Relaxed crystal structures

VSbF8 (Imm2), relaxed in r2SCAN+rVV10:
{"group": "Imm2", "cell": {"a": 6.18, "b": 6.266, "c": 5.76}, "sites": [["V", "2a", 0, 0, 0], ["Sb", "2b", 0, 0.5, 0.2851], ["F", "4c", 0.1908, 0, 0.7112], ["F", "4c", 0.2985, 0, 0.0932], ["F", "4d", 0, 0.2088, 0.3768], ["F", "4d", 0, 0.3153, 0.9894]]}

VSbF8 (P-1), relaxed in r2SCAN+rVV10:
{"group": "P-1", "cell": {"a": 5.114, "b": 5.2, "c": 10.904, "alpha": 75.13, "beta": 90.43, "gamma": 90.87}, "sites": [["V", "1a", 0, 0, 0], ["V", "1e", 0.5, 0.5, 0], ["Sb", "2i", 0.2477, 0.0976, 0.3198], ["F", "2i", 0.1886, 0.3291, 0.9549], ["F", "2i", 0.6885, 0.1797, 0.0246], ["F", "2i", 0.1011, -0.0434, 0.1778], ["F", "2i", 0.3911, 0.3944, 0.1776], ["F", "2i", 0.0889, 0.8109, 0.4326], ["F", "2i", 0.4102, 0.2619, 0.4325], ["F", "2i", 0.9525, 0.3109, 0.2936], ["F", "2i", 0.5421, 0.9131, 0.2923]]}

VSbF8 (C2/m), relaxed in r2SCAN+rVV10:
{"group": "C2/m", "cell": {"a": 9.333, "b": 5.738, "c": 4.67, "beta": 90.75}, "sites": [["V", "2a", 0, 0, 0], ["Sb", "2d", 0, 0.5, 0.5], ["F", "4i", 0.1518, 0, 0.7653], ["F", "4i", 0.3355, 0, 0.2757], ["F", "8j", 0.0795, 0.264, 0.2516]]}

VSbF8 (C2), relaxed in r2SCAN+rVV10:
{"group": "C2", "cell": {"a": 7.564, "b": 5.481, "c": 6.728, "beta": 95.8}, "sites": [["V", "2a", 0, 0, 0], ["Sb", "2b", 0, 0.3447, 0.5], ["F", "4c", 0.0145, 0.7968, 0.1947], ["F", "4c", 0.0157, 0.2659, 0.1896], ["F", "4c", 0.1809, 0.0956, 0.5318], ["F", "4c", 0.2279, 0.0403, 0.0049]]}

VSbF8 (P21), relaxed in r2SCAN+rVV10:
{"group": "P2_1", "cell": {"a": 5.243, "b": 4.988, "c": 20.892, "beta": 84.22}, "sites": [["Sb", "2a", 1.082, 0, 0.0726], ["Sb", "2a", 0.5015, 0.4541, 0.179], ["V", "2a", 0.0645, 0.7257, 0.3892], ["V", "2a", 0.5646, 0.2254, 0.39], ["F", "2a", 0.0906, 0.2959, 1.0052], ["F", "2a", 0.3771, 0.8455, 0.0286], ["F", "2a", 0.3597, 0.2927, 0.1027], ["F", "2a", 0.6432, 0.6215, 0.2462], ["F", "2a", 0.7727, 0.5718, 0.1173], ["F", "2a", 0.2111, 0.3188, 0.227], ["F", "2a", 0.6889, 0.1342, 0.1822], ["F", "2a", 0.3057, 0.7619, 0.1585], ["F", "2a", 0.2466, 1.0378, 0.4124], ["F", "2a", 0.88, 0.4098, 0.3664], ["F", "2a", 0.3809, 0.5395, 0.3676], ["F", "2a", 0.7479, 0.9116, 0.4116], ["F", "2a", 0.0548, 0.6021, 0.4667], ["F", "2a", 0.0718, 0.8359, 0.3107], ["F", "2a", 0.5566, 0.3437, 0.4679], ["F", "2a", 0.5618, 0.1106, 0.3122]]}

VSbF8 (P21/c), relaxed in r2SCAN+rVV10:
{"group": "P2_1/c", "cell": {"a": 4.575, "b": 4.835, "c": 24.908, "beta": 90.76}, "sites": [["Sb", "4e", 0.081, 0.7771, 0.3162], ["V", "4e", 0.5023, 0.2476, 0.4226], ["F", "4e", -0.0067, 0.1062, 0.2715], ["F", "4e", 0.4768, 0.7838, 0.2913], ["F", "4e", 0.2113, 0.0789, 0.3666], ["F", "4e", 0.7333, 0.3989, 0.4673], ["F", "4e", 0.6703, 0.3606, 0.3628], ["F", "4e", 0.2639, 0.0966, 0.4671], ["F", "4e", 0.6872, 0.9336, 0.4141], ["F", "4e", 0.2593, 0.5309, 0.4139]]}

VSbF8 (P1), relaxed in r2SCAN+rVV10:
{"group": "P1", "cell": {"a": 5.232, "b": 5.036, "c": 10.7, "alpha": 94.77, "beta": 79.28, "gamma": 89.8}, "sites": [["V", "1a", 0, 0, 0], ["V", "1a", 0.499, 0.4982, 0.0066], ["Sb", "1a", -0.0372, 0.1655, 0.3748], ["Sb", "1a", 0.3254, 0.6778, 0.5857], ["F", "1a", 0.1766, 0.3178, 0.0416], ["F", "1a", 0.8252, 0.6799, 0.9698], ["F", "1a", 0.3187, 0.8103, 0.9615], ["F", "1a", 0.6715, 0.1953, 0.0486], ["F", "1a", 0.96, 0.9372, 0.1649], ["F", "1a", 0.0137, 0.0885, 0.8492], ["F", "1a", 0.4482, 0.6514, 0.1591], ["F", "1a", 0.5419, 0.3816, 0.8479], ["F", "1a", 0.319, 0.1852, 0.2962], ["F", "1a", 0.8749, 0.4454, 0.2815], ["F", "1a", 0.06, 0.4935, 0.4967], ["F", "1a", 0.5629, 0.8499, 0.6734], ["F", "1a", 0.4904, 0.7762, 0.4253], ["F", "1a", 0.1272, 0.5623, 0.7341], ["F", "1a", 0.5242, 0.3556, 0.5498], ["F", "1a", 0.1067, -0.0186, 0.5931]]}

VSbF8 (P1), relaxed in r2SCAN+rVV10:
{"group": "P1", "cell": {"a": 7.236, "b": 6.337, "c": 7.522, "alpha": 74.5, "beta": 99.91, "gamma": 79.32}, "sites": [["V", "1a", 0, 0, 0], ["V", "1a", 0.5036, -0.0054, 0.0075], ["Sb", "1a", 0.3443, 0.7381, 0.477], ["Sb", "1a", 0.7037, 0.1931, 0.4642], ["F", "1a", 0.2295, 0.099, 0.9488], ["F", "1a", 0.7832, 0.8951, 0.0671], ["F", "1a", 0.1141, 0.9259, 0.2789], ["F", "1a", 0.4752, 0.7796, 0.2666], ["F", "1a", 0.2018, 0.7183, 0.6609], ["F", "1a", 0.5856, 0.5742, 0.6358], ["F", "1a", 0.3934, 0.0123, 0.4996], ["F", "1a", 0.2862, 0.4875, 0.4168], ["F", "1a", 0.8963, 0.0748, 0.7383], ["F", "1a", 0.5138, 0.1816, 0.7935], ["F", "1a", 0.7946, 0.8919, 0.4688], ["F", "1a", 0.9123, 0.2845, 0.371], ["F", "1a", 0.9014, 0.2654, 0.0077], ["F", "1a", 0.1201, 0.7287, 1.0236], ["F", "1a", 0.5357, 0.1775, 0.1521], ["F", "1a", 0.495, 0.7549, 0.9458]]}

VSbF8 (P-1), relaxed in r2SCAN+rVV10:
{"group": "P-1", "cell": {"a": 5.28, "b": 4.964, "c": 40.59, "alpha": 88.59, "beta": 92.77, "gamma": 89.87}, "sites": [["Sb", "2i", 0.0572, 0.8362, 0.1671], ["Sb", "2i", 0.7988, 0.3114, 0.0946], ["Sb", "2i", 0.5317, 0.2908, 0.2227], ["Sb", "2i", 0.329, 0.7295, 0.0425], ["V", "2i", 0.2428, 0.5344, 0.3298], ["V", "2i", 0.7435, 0.0343, 0.3302], ["V", "2i", 0.2469, 0.0115, 0.4433], ["V", "2i", 0.7469, 0.5115, 0.4433], ["F", "2i", 0.0733, 0.1147, 0.129], ["F", "2i", 0.8552, 0.6176, 0.1262], ["F", "2i", 0.3356, 0.6674, 0.1489], ["F", "2i", 0.5913, 0.1385, 0.1252], ["F", "2i", 0.3272, 0.1356, 0.1849], ["F", "2i", 0.4408, 0.548, 0.0852], ["F", "2i", 0.7262, 0.4506, 0.256], ["F", "2i", 0.2432, 0.9081, 0.0029], ["F", "2i", 0.7515, 0.4193, 0.1898], ["F", "2i", 0.0501, 0.8544, 0.0658], ["F", "2i", 0.2873, 0.1458, 0.2494], ["F", "2i", 0.6331, 0.5821, 0.0288], ["F", "2i", 0.7216, 0.9699, 0.2224], ["F", "2i", 0.1451, 0.4152, 0.0338], ["F", "2i", 0.3155, 0.5986, 0.2139], ["F", "2i", 0.5154, 0.0314, 0.0593], ["F", "2i", 0.4409, 0.8443, 0.3415], ["F", "2i", 0.0475, 0.3261, 0.4314], ["F", "2i", 0.0438, 0.2223, 0.3183], ["F", "2i", 0.4465, 0.6966, 0.4552], ["F", "2i", 0.5446, 0.3501, 0.3186], ["F", "2i", 0.9463, 0.8213, 0.455], ["F", "2i", 0.9412, 0.7186, 0.3415], ["F", "2i", 0.5473, 0.2016, 0.4316], ["F", "2i", 0.281, 0.4036, 0.3696], ["F", "2i", 0.2078, 0.8972, 0.4035], ["F", "2i", 0.2032, 0.6549, 0.2897], ["F", "2i", 0.2863, 0.1247, 0.4831], ["F", "2i", 0.7818, 0.1473, 0.3701], ["F", "2i", 0.7061, 0.6408, 0.4035], ["F", "2i", 0.6995, 0.9279, 0.2902], ["F", "2i", 0.7881, 0.3817, 0.4831]]}

VSbF8 (P-1), relaxed in r2SCAN+rVV10:
{"group": "P-1", "cell": {"a": 5.274, "b": 4.976, "c": 20.866, "alpha": 86.09, "beta": 91.43, "gamma": 89.96}, "sites": [["Sb", "2i", 0.1323, 0.9074, 0.0758], ["Sb", "2i", 0.6086, 0.3232, 0.1788], ["V", "2i", 0.2596, 0.5336, 0.3894], ["V", "2i", 0.76, 0.033, 0.3902], ["F", "2i", 0.1074, 0.2153, 0.0055], ["F", "2i", 0.3834, 0.7465, 0.0286], ["F", "2i", 0.4378, 0.1835, 0.1014], ["F", "2i", 0.7769, 0.4685, 0.2472], ["F", "2i", 0.8533, 0.4583, 0.1185], ["F", "2i", 0.3373, 0.1739, 0.2244], ["F", "2i", 0.7951, 0.0006, 0.1837], ["F", "2i", 0.4074, 0.6391, 0.1584], ["F", "2i", 0.4552, 0.838, 0.4126], ["F", "2i", 0.0621, 0.2254, 0.3667], ["F", "2i", 0.5631, 0.3525, 0.3676], ["F", "2i", 0.9556, 0.714, 0.4118], ["F", "2i", 0.2886, 0.3882, 0.4669], ["F", "2i", 0.2282, 0.6682, 0.3111], ["F", "2i", 0.7903, 0.1308, 0.4679], ["F", "2i", 0.7192, 0.9397, 0.3125]]}

VSbF8 (P-1), relaxed in r2SCAN+U:
{"group": "P-1", "cell": {"a": 5.192, "b": 5.319, "c": 11.048, "alpha": 75.93, "beta": 90.33, "gamma": 91.25}, "sites": [["V", "1a", 0, 0, 0], ["V", "1e", 0.5, 0.5, 0], ["Sb", "2i", 0.2476, 0.1011, 0.3158], ["F", "2i", 0.2055, 0.316, 0.9549], ["F", "2i", 0.7016, 0.1967, 0.019], ["F", "2i", 0.0947, -0.0349, 0.1744], ["F", "2i", 0.3915, 0.385, 0.1769], ["F", "2i", 0.0885, 0.8225, 0.4257], ["F", "2i", 0.4111, 0.2566, 0.429], ["F", "2i", 0.9589, 0.3093, 0.2934], ["F", "2i", 0.5322, 0.9162, 0.2868]]}

VSbF8 (P-1), relaxed in r2SCAN+rVV10:
{"group": "P-1", "cell": {"a": 5.229, "b": 9.998, "c": 11.763, "alpha": 114.49, "beta": 101, "gamma": 90.06}, "sites": [["V", "1a", 0, 0, 0], ["V", "1c", 0, 0.5, 0], ["V", "2i", 0.4911, 0.2453, 0.9937], ["Sb", "2i", 0.0783, 0.2164, 0.6781], ["Sb", "2i", 0.4145, 0.2824, 0.3168], ["F", "2i", 0.0654, 0.9276, 0.2845], ["F", "2i", 0.0831, 0.6466, 0.1774], ["F", "2i", 0.1189, 0.1576, 0.1724], ["F", "2i", 0.2519, 0.3887, 0.6959], ["F", "2i", 0.2073, 0.3592, 0.0383], ["F", "2i", 0.2175, 0.8662, 0.0434], ["F", "2i", 0.255, 0.0869, 0.5613], ["F", "2i", 0.2961, 0.597, 0.5689], ["F", "2i", 0.2203, 0.7759, 0.4317], ["F", "2i", 0.2189, 0.2707, 0.4286], ["F", "2i", 0.2812, 0.0665, 0.9496], ["F", "2i", 0.2934, 0.5784, 0.9662], ["F", "2i", 0.2465, 0.4367, 0.2947], ["F", "2i", 0.3824, 0.231, 0.8189], ["F", "2i", 0.4152, 0.7306, 0.8277], ["F", "2i", 0.4403, 0.8957, 0.7104]]}
